Relaxed structures: amorphous Ca70Ti25B5

A learned potential made each cell by melting and quenching, and DFT then relaxed it at 0 K.

A cell of the glass, with its volume free (B4Ca69Ti25), relaxed in r2SCAN:
98
Lattice="15.1113 0 0 0 15.1113 0 0 0 15.1113" pbc="T T T"
Ca 11.372 14.603 0.03
Ca 14.371 1.945 0.174
Ca 2.824 11.367 0.237
Ca 7.608 2.23 0.436
Ca 14.427 5.702 0.579
Ca 14.598 12.954 0.712
Ca 4.958 14.822 0.84
Ca 11.5 7.921 1.591
Ca 4.906 8.445 1.572
Ca 7.593 5.721 1.891
Ca 11.393 3.883 2.017
Ca 0.005 9.281 2.255
Ca 1.68 0.281 2.417
Ca 8.556 13.906 2.359
Ca 2.448 5.751 2.672
Ca 8.359 9.615 3.032
Ca 11.974 11.988 2.973
Ca 12.724 0.602 3.283
Ca 4.928 11.99 3.446
Ca 4.575 2.811 3.456
Ti 1.628 11.945 3.513
Ca 8.552 2.81 4.223
Ti 14.968 13.526 4.422
Ca 14.039 6.474 4.625
Ca 10.086 6.322 4.749
Ti 2.857 13.994 4.921
Ca 2.007 8.7 4.978
Ca 6.183 0.128 5.106
Ca 0.802 2.648 5.092
Ca 6.356 5.875 5.247
Ti 14.74 10.912 5.326
Ca 11.714 9.58 5.415
Ca 5.342 9.276 5.698
Ca 7.909 12.082 5.825
Ca 10.282 15.063 5.84
Ti 12.83 12.945 6.009
B 1.162 14.79 6.15
Ti 14.138 0.345 6.17
Ti 2.499 11.692 6.185
Ca 12.198 3.316 6.307
Ca 3.076 5.291 6.506
Ti 3.187 0.818 6.553
Ti 0.146 12.959 7.142
Ti 4.413 13.409 7.087
B 2.286 13.909 7.182
Ti 14.725 8.847 7.348
B 0.74 10.72 7.348
Ca 8.592 8.756 7.544
Ca 8.843 4.555 7.797
Ti 13.316 10.958 7.769
Ca 5.4 2.714 8.092
Ca 0.002 5.327 8.191
Ca 11.944 7.343 8.227
Ti 12.97 14.787 8.173
Ti 2.046 2.463 8.306
Ti 0.721 0.108 8.441
Ca 10.411 12.36 8.392
Ca 2.587 8.804 8.549
Ti 14.24 2.224 8.78
Ca 5.527 10.907 8.912
Ti 2.366 12.381 8.858
Ca 7.042 14.548 9.039
Ca 5.763 6.653 9.061
Ti 3.335 15.099 9.142
Ca 10.483 1.215 9.312
Ti 0.108 10.714 9.519
Ti 13.897 12.971 9.641
Ca 11.819 4.444 10.197
Ti 13.821 0.488 10.644
Ti 1.308 1.507 10.643
Ca 2.989 4.804 10.705
Ca 12.155 10.003 10.807
Ti 1.106 13.89 10.803
Ca 15.046 7.68 10.909
Ca 8.948 7.081 10.966
Ca 7.919 3.227 11.218
Ca 8.32 11.018 11.355
Ca 11.335 13.523 11.622
Ca 4.616 13.101 11.714
Ca 4.621 1.678 11.917
Ca 2.174 10.544 11.891
Ca 14.852 3.84 12.104
Ti 14.509 12.121 12.155
Ca 5.324 8.902 12.329
Ca 11.536 2.06 12.83
Ca 7.989 14.705 12.912
Ca 12.158 6.905 13.024
Ti 13.963 14.451 12.998
Ca 5.806 5.396 13.581
B 12.989 12.598 13.623
Ca 1.938 14.887 13.656
Ca 9.646 4.842 14.07
Ca 2.221 7.265 14.066
Ca 14.127 9.801 14.073
Ca 8.422 8.304 14.423
Ca 10.786 11.188 14.489
Ca 2.836 3.328 14.874
Ca 6.733 11.59 14.915

A cell of the glass, with its volume free (B6Ca71Ti25), relaxed in r2SCAN:
102
Lattice="15.2721 0 0 0 15.2721 0 0 0 15.2721" pbc="T T T"
Ca 4.904 0.542 0.062
Ca 14.204 7.54 0.155
Ca 4.03 12.148 0.304
Ca 12.315 13.521 0.313
Ca 3.096 8.575 0.99
Ca 0.28 11.105 1.223
Ca 8.643 0.241 1.541
Ca 6.247 6.448 1.611
Ca 1.681 1.935 1.845
Ca 9.757 7.662 2.271
Ca 9.393 11.503 2.267
Ti 1.991 13.864 2.289
Ti 14.88 14.289 2.606
Ca 1.475 5.628 2.65
Ca 6.255 13.152 2.824
Ca 12.024 1.081 2.867
Ca 4.948 3.477 3.022
Ca 12.959 4.875 3.045
Ca 9.074 3.863 3.231
Ti 3.376 11.774 3.38
Ti 3.912 15.229 3.416
Ca 13.348 8.664 3.689
Ca 5.991 9.589 3.735
Ca 12.672 12.186 3.894
Ti 0.895 12.244 4.158
Ti 1.387 0.248 4.449
B 2.644 13.635 4.544
Ca 1.899 9.119 4.731
B 4.305 13.259 4.681
Ca 6.772 1.046 4.775
Ti 3.049 2.078 5.148
Ca 9.738 14.087 5.196
Ca 15.231 3.224 5.503
Ca 6.969 6.215 5.464
Ca 13.674 15.048 5.837
Ca 10.769 6.508 5.853
Ca 3.165 5.829 6.017
Ca 9.487 10.185 5.962
Ti 2.978 11.982 6.124
Ti 3.917 14.912 6.099
Ca 10.94 2.381 6.276
Ca 6.212 12.593 6.385
Ti 1.085 13.622 6.416
Ca 14.745 6.854 6.912
Ca 14.485 10.872 6.981
Ti 1.76 0.696 7.213
Ca 5.12 2.974 7.282
Ca 4.978 9.13 7.308
B 2.777 13.924 7.664
Ca 7.8 0.244 8.206
Ca 8.311 4.012 8.288
Ti 1.797 9.487 8.262
Ca 11.837 13.232 8.42
Ca 1.965 3.653 8.767
Ca 14.204 1.763 8.887
Ca 11.947 4.982 8.915
Ca 8.345 7.677 9.057
Ca 11.729 9.158 9.177
Ti 1.674 6.941 9.336
Ca 3.604 11.839 9.255
Ca 4.223 0.156 9.379
Ca 0.807 13.715 9.597
Ca 4.761 6.518 9.653
Ca 8.298 12.028 9.661
Ti 14.89 8.598 9.754
B 1.02 10.568 10.043
Ca 10.724 1.241 10.056
Ti 14.959 5.58 10.204
Ti 14.22 11.253 10.408
Ti 2.486 9.014 10.984
Ca 5.228 3.377 11.335
Ca 5.896 9.852 11.29
Ti 2.155 5.27 11.463
B 0.351 9.873 11.541
Ca 9.188 4.456 11.782
Ca 7.43 0.585 11.972
Ca 13.281 3.203 12.01
Ti 0.415 7.298 11.98
Ti 1.713 11.6 11.98
Ca 11.284 11.951 12.042
Ca 13.622 14.607 12
Ca 1.719 1.72 12.078
Ca 12.372 6.604 12.112
Ti 13.5 9.364 12.147
Ca 4.625 13.265 12.371
Ca 9.4 8.702 12.668
Ca 6.08 6.715 13.065
Ti 2.821 7.279 13.117
Ti 14.591 11.384 13.142
Ti 3.582 9.984 13.409
Ti 1.07 9.271 13.603
Ca 10.584 1.139 13.843
Ca 8.17 12.828 14.04
Ca 0.342 4.835 14.077
B 1.875 11.267 14.125
Ca 1.113 13.984 14.353
Ca 3.729 4.332 14.678
Ca 7.449 3.379 14.948
Ca 11.833 9.979 15.148
Ca 11.126 4.765 15.161
Ca 14.03 1.638 15.27
Ca 6.756 9.754 15.264

A cell of the glass, with its volume free (B4Ca69Ti25), relaxed in r2SCAN:
98
Lattice="15.1306 0 0 0 15.1306 0 0 0 15.1306" pbc="T T T"
Ti 7.01 2.649 0.269
Ca 14.969 10.139 0.427
Ca 5.47 14.904 0.439
Ti 8.934 0.688 0.451
Ca 2.574 12.559 0.593
Ca 11.139 10.051 0.673
Ca 7.629 8.406 0.928
Ca 2.897 5.589 1.14
Ca 14.06 6.717 1.192
Ti 9.125 3.179 1.659
Ca 8.299 12.959 2.024
Ca 12.321 3.67 2.108
Ca 0.226 0.246 2.169
Ca 3.502 2.103 2.215
Ca 12.182 13.174 2.448
Ca 6.343 4.757 2.545
Ca 5.126 10.829 2.567
Ti 10.227 0.983 2.661
Ti 7.527 1.34 2.792
Ca 2.003 8.585 2.89
Ca 10.111 6.525 2.987
Ca 13.134 9.119 3.939
Ca 0.664 3.988 3.972
Ca 0.603 11.898 4.007
Ca 4.273 14.005 4.235
Ca 6.685 8.113 4.418
Ca 9.746 10.345 4.5
Ca 12.733 1.121 4.807
Ca 9.556 3.004 5.081
Ca 9.207 14.342 5.075
Ca 3.741 6.214 5.426
Ca 4.141 2.403 5.63
Ca 12.773 5.268 5.812
Ca 3.406 10.105 5.942
Ca 6.741 11.837 6.03
Ca 1.061 14.985 6.129
Ca 0.493 7.675 6.228
Ca 6.801 4.638 6.431
Ca 12.523 12.767 6.391
Ca 9.572 7.155 6.772
Ca 6.482 0.445 7.537
Ca 1.748 4.211 7.711
Ca 6.26 8.589 7.852
Ca 12.579 9.141 7.867
Ca 13.822 1.981 8.224
Ca 0.425 11.278 8.156
Ca 10.219 0.34 8.318
Ca 9.23 10.696 8.536
Ca 3.976 12.642 8.509
Ca 10.715 3.956 8.933
Ti 4.928 6.031 8.934
Ti 4.835 3.247 8.966
Ca 2.914 0.908 9.086
Ti 7.755 5.62 9.223
Ti 7.621 3.058 9.319
Ca 2.474 8.211 9.418
Ca 14.176 6.075 9.562
Ca 12.065 12.328 10.292
Ca 0.227 14.269 10.408
Ti 3.124 4.951 10.454
Ca 10.504 7.247 10.472
Ca 7.938 13.574 10.605
Ti 7.192 7.324 10.732
Ti 6.206 1.394 10.786
Ti 5.742 4.573 10.985
Ca 5.446 10.185 10.966
Ca 0.622 2.977 11.287
Ti 8.918 1.77 11.394
Ca 12.01 0.836 11.545
Ti 3.918 2.463 11.708
Ti 8.9 4.76 11.652
Ti 4.603 6.922 11.812
Ca 1.751 11.113 12.031
Ca 4.47 14.103 12.01
Ca 13.246 9.334 12.157
Ca 9.205 9.793 12.357
B 6.944 5.804 12.533
Ca 12.428 4.314 12.576
B 8.437 6.731 12.627
Ti 6.876 3.266 12.802
Ca 1.002 6.937 12.865
Ti 3.279 4.707 12.991
B 5.414 1.421 13.086
Ti 6.714 7.948 13.177
Ti 7.581 0.572 13.288
B 9.8 0.799 13.286
Ca 10.153 13.304 13.677
Ca 2.019 0.613 13.773
Ca 14.051 13.191 13.845
Ti 9.354 2.945 13.879
Ca 6.52 11.649 14.148
Ti 5.405 5.652 14.196
Ca 10.663 6.732 14.237
Ti 4.436 2.919 14.396
Ti 7.981 5.235 14.466
Ca 3.787 8.834 14.534
Ca 12.05 1.061 15.005
Ca 0.356 3.464 14.988

A cell of the glass, with its volume free (B6Ca71Ti25), relaxed in r2SCAN:
102
Lattice="15.2577 0 0 0 15.2577 0 0 0 15.2577" pbc="T T T"
Ca 8.053 12.448 0.635
Ca 6.715 6.749 0.793
Ca 6.226 0.429 0.887
Ca 8.658 3.591 0.974
Ca 0.587 3.787 0.953
Ca 0.914 7.738 1.037
Ca 11.926 12.425 1.194
Ca 11.42 6.428 1.531
Ca 4.565 3.515 1.695
Ca 2.44 0.402 2.115
Ca 10.236 0.181 2.388
Ca 4.051 12.42 2.456
Ca 13.689 1.341 2.736
Ca 9.76 9.648 2.986
Ca 0.017 12.972 3.123
Ca 6.045 9.479 3.331
Ca 3.628 6.365 3.403
Ca 13.499 9.482 3.495
Ca 11.131 3.741 3.943
Ca 14.621 5.902 4.028
Ca 7.313 2.162 4.127
Ca 7.85 6.016 4.218
Ca 2.002 9.47 4.341
Ca 7.676 13.484 4.341
Ca 1.777 2.917 4.673
Ca 11.49 12.554 5.076
Ca 4.452 15.238 5.538
Ca 11.192 7.231 5.649
Ca 10.619 0.643 5.881
Ca 14.588 0.101 6.133
Ca 4.629 11.525 6.228
Ca 14.798 11.492 6.396
Ca 8.254 10.407 6.487
Ca 5.436 7.482 6.699
Ca 1.955 5.91 6.929
Ca 5.144 3.504 7.037
Ca 13.615 3.573 6.984
Ca 9.232 3.821 7.202
Ti 7.537 0.953 7.305
Ti 7.066 13.539 7.633
Ca 14.09 7.906 7.869
Ca 2.176 13.672 8.228
Ti 12.63 13.9 8.232
Ca 2.275 9.58 8.332
Ca 11.245 10.638 8.27
Ti 9.924 14.032 8.303
Ca 1.611 2.005 8.523
Ti 5.495 0.134 8.718
Ti 11.385 1.298 8.698
Ca 9.184 7.356 8.808
B 9.142 0.965 8.86
B 7.961 14.987 9.125
Ti 5.092 12.832 9.309
Ca 6.211 9.851 9.4
Ti 13.759 0.616 9.751
Ti 8.493 12.212 9.769
Ca 12.088 4.906 9.916
Ca 14.472 11.585 9.876
Ca 7.079 4.852 10.082
B 11.759 14.863 10.083
Ti 7.316 1.584 10.217
Ti 9.634 2.827 10.171
Ca 3.875 6.853 10.225
Ca 0.509 5.395 10.305
B 13.123 13.828 10.426
Ti 11.107 12.773 10.624
Ca 4.029 3.002 10.73
Ti 6.793 14.117 10.869
Ti 9.634 15.242 10.893
Ti 9.22 9.681 10.974
Ti 4.129 14.848 10.973
Ti 11.681 1.949 11.335
Ca 12.189 8.629 11.397
Ca 3.132 11.36 11.44
Ca 0.745 14.321 11.548
B 8.886 13.196 11.735
Ti 12.537 14.964 12.224
Ca 0.737 8.728 12.316
Ti 9.793 11.205 12.339
Ca 14.819 2.481 12.398
Ca 6.666 7.771 12.416
Ti 5.871 0.89 12.574
Ti 8.798 2.138 12.605
Ca 6.722 11.512 12.577
Ca 9.83 5.557 12.777
B 10.529 0.629 13.031
Ca 13.186 12.114 13.024
Ti 7.926 14.724 13.16
Ca 6.243 3.95 13.522
Ti 10.272 13.538 13.529
Ca 13.845 5.905 13.609
Ca 2.932 1.729 13.837
Ca 2.945 5.724 13.771
Ca 4.163 13.619 14.072
Ca 9.404 9.028 14.529
Ti 11.848 0.007 14.718
Ca 11.8 2.935 14.65
Ti 9.238 0.55 14.846
Ca 4.234 9.453 15.022
Ca 14.999 15.004 14.996
Ca 13.01 9.21 15.06
Ca 1.047 11.461 15.147

A cell of the glass, with its volume free (B4Ca69Ti25), relaxed in r2SCAN:
98
Lattice="15.1262 0 0 0 15.1262 0 0 0 15.1262" pbc="T T T"
Ti 0.344 10.428 0.03
Ti 3.26 10.466 0.047
Ti 2.005 1.685 0.331
Ca 10.954 6.944 0.367
Ca 8.507 9.714 0.717
Ti 5.734 11.543 0.936
B 13.667 11.404 0.969
Ca 11.934 14.33 1.079
Ca 11.126 3.116 1.227
Ti 2.252 14.131 1.181
Ca 4.47 4.305 1.261
B 1.9 11.799 1.279
Ca 6.959 1.685 1.43
Ca 1.761 7.567 1.361
Ti 15.006 13.005 1.616
Ti 13.322 9.41 1.724
B 3.604 12.112 1.659
Ti 5.074 13.95 1.819
Ca 8.36 13.158 2.306
Ti 0.322 10.558 2.744
Ca 14.776 0.79 2.929
Ti 3.011 10.143 2.905
Ti 12.732 11.761 2.943
Ca 1.041 4.182 3.011
Ca 6.037 8.773 3.045
Ca 13.453 6.598 3.106
Ca 8.846 5.55 3.226
Ca 3.306 1.18 3.341
Ti 2.192 12.647 3.447
Ca 10.495 9.26 3.558
Ti 4.886 11.949 3.554
Ca 9.288 1.341 4.048
Ti 1.011 8.442 4.517
Ti 14.714 12.613 4.529
Ti 13.758 9.825 4.634
Ca 6.083 3.518 4.717
Ca 3.648 6.478 4.674
Ca 12.242 3.536 4.864
Ca 12.085 14.527 5.091
Ca 6.016 14.732 5.087
Ti 1.3 10.78 5.209
Ca 7.83 11.306 5.379
Ca 4.217 10.024 6.103
Ca 7.603 7.671 6.252
Ca 2.472 13.829 6.328
Ca 2.819 3.131 6.474
Ca 15.107 5.764 6.453
Ca 11.533 7.401 6.511
Ca 11.689 11.311 6.63
Ca 14.63 1.721 6.958
Ca 9.084 3.636 6.952
Ca 9.01 14.321 7.347
Ca 14.77 9.426 7.8
Ca 5.698 5.2 8.05
Ca 2.71 7.463 8.316
Ca 5.685 12.707 8.35
Ca 14.354 13.29 8.415
Ca 5.717 1.439 8.466
Ca 12.264 4.59 8.757
Ca 8.911 10.53 9.096
Ca 11.454 1.01 9.163
Ca 2.078 0.438 9.438
Ca 8.974 6.509 9.513
Ca 5.74 8.973 9.546
Ca 2.535 11.52 9.721
Ca 2.873 3.887 10.107
Ca 15.089 6.315 10.546
Ca 12.006 8.457 10.474
Ca 8.413 3.106 10.603
Ca 11.541 12.477 10.782
Ca 14.618 2.499 10.948
Ca 7.862 14.347 10.954
Ca 5.615 6.053 11.644
Ca 14.754 10.763 11.699
Ca 4.146 14.337 11.851
Ca 2.565 8.631 12.342
Ti 0.736 14.225 12.26
Ca 11.423 4.62 12.42
Ca 8.743 8.49 12.492
Ca 12.569 0.261 12.728
Ca 5.884 11.062 12.726
Ca 5.405 2.492 12.84
Ti 1.892 1.437 12.892
Ca 2.315 4.863 13.584
Ca 9.169 1.226 13.778
Ca 9.26 12.624 13.776
Ca 14.21 7.321 13.994
Ti 1.542 12.379 13.999
Ti 14.068 12.78 14.132
B 2.272 14.679 14.051
Ca 11.924 10.363 14.22
Ca 7.981 4.958 14.452
Ti 0.091 0.08 14.617
Ti 4.039 13.001 14.61
Ti 6.444 14.047 14.625
Ca 14.376 3.36 14.719
Ca 5.34 7.813 14.837
Ti 4.2 0.521 15.024

A cell of the glass, with its volume free (B6Ca71Ti25), relaxed in r2SCAN:
102
Lattice="15.2306 0 0 0 15.2306 0 0 0 15.2306" pbc="T T T"
Ca 7.194 3.669 0.039
B 14.887 14.497 0.029
Ca 1.578 3.42 0.143
Ti 1.542 12.85 0.209
Ca 9.922 13.399 0.389
Ti 4.049 14.229 0.4
Ca 3.752 9.718 0.822
Ti 14.236 1.387 0.88
Ca 9.894 6.178 1.032
Ca 13.427 4.765 1.085
Ca 1.465 7.046 1.491
Ca 10.798 1.886 1.635
Ca 10.066 9.854 1.692
Ti 3.644 1.267 1.799
Ca 6.529 12.117 1.872
B 2.372 14.58 1.904
Ca 4.325 4.478 2.147
Ca 0.295 10.484 2.235
Ti 0.073 14.053 2.184
Ti 12.677 14.693 2.224
Ti 2.87 12.443 2.452
Ca 6.839 1.003 2.592
Ca 6.564 7.849 2.726
Ti 1.237 1.335 2.875
Ti 4.319 14.309 3.268
Ti 13.914 1.667 3.443
Ca 13.235 7.781 3.539
Ca 12.384 11.772 3.74
Ca 9.622 14.091 3.816
Ca 0.553 4.434 3.976
Ca 7.654 4.488 4.213
Ti 1.839 14.387 4.169
Ca 11.664 4.187 4.36
Ti 12.017 0.734 4.616
Ti 14.218 14.435 4.576
Ca 4.405 10.609 4.813
Ca 3.736 1.851 5.066
Ca 1.508 8.071 5.199
Ca 8.531 10.85 5.196
Ca 10.08 7.467 5.378
Ca 0.604 11.729 5.462
Ti 0.515 1.289 5.727
Ca 4.125 5.567 5.758
Ca 9.447 1.909 6.331
Ca 6.994 14.208 6.395
Ca 6.646 7.941 6.709
Ca 3.457 13.594 6.764
Ti 1.377 3.67 6.996
Ca 13.742 5.993 6.984
Ca 13.066 9.831 7.003
Ca 11.681 13.746 7.032
Ca 13.194 2.183 7.215
B 0.49 1.935 7.841
Ca 6.044 2.763 7.764
Ti 1.633 6.271 7.999
Ca 0.045 14.378 7.998
B 5.526 5.794 8.125
Ca 8.157 5.273 8.36
Ti 4.124 7.408 8.483
Ca 1.838 9.832 8.568
Ca 5.569 11.115 8.601
Ti 3.651 4.716 8.72
Ca 2.843 1.398 8.806
Ca 9.654 11.276 8.906
Ca 10.898 7.592 9.279
Ca 9.231 0.143 9.657
Ca 0.076 4.004 9.847
Ca 11.056 3.652 9.939
Ca 5.613 14.578 10.1
Ca 14.565 7.873 10.291
Ca 7.414 8.5 10.317
Ti 5.314 5.907 10.383
Ti 2.602 6.415 10.45
Ca 13.753 11.681 10.506
Ca 13.162 0.344 10.769
Ca 2.376 12.984 10.848
Ca 6.707 2.615 11.517
Ca 4.102 8.99 11.588
Ca 7.616 12.016 11.946
Ca 1.213 1.064 11.976
Ca 3.487 3.64 12.045
Ca 10.96 13.335 12.236
Ca 8.431 5.808 12.395
Ca 10.712 9.581 12.615
Ca 12.069 5.971 12.689
Ti 3.984 0.133 12.975
Ca 10.178 1.943 13.223
Ca 0.771 6.251 13.22
Ca 13.774 2.843 13.25
Ca 0.918 10.161 13.293
Ti 0.202 13.765 13.266
Ca 4.424 12.088 13.506
B 2.439 13.931 13.67
Ca 4.691 6.347 13.989
B 14.933 0.582 14.139
Ca 7.045 15.048 14.116
Ca 7.29 9.091 14.329
Ti 12.879 15.137 14.403
Ti 4.387 1.705 14.708
Ti 1.75 0.358 15.097
Ca 13.296 8.349 15.13
Ca 13.33 12.091 15.109
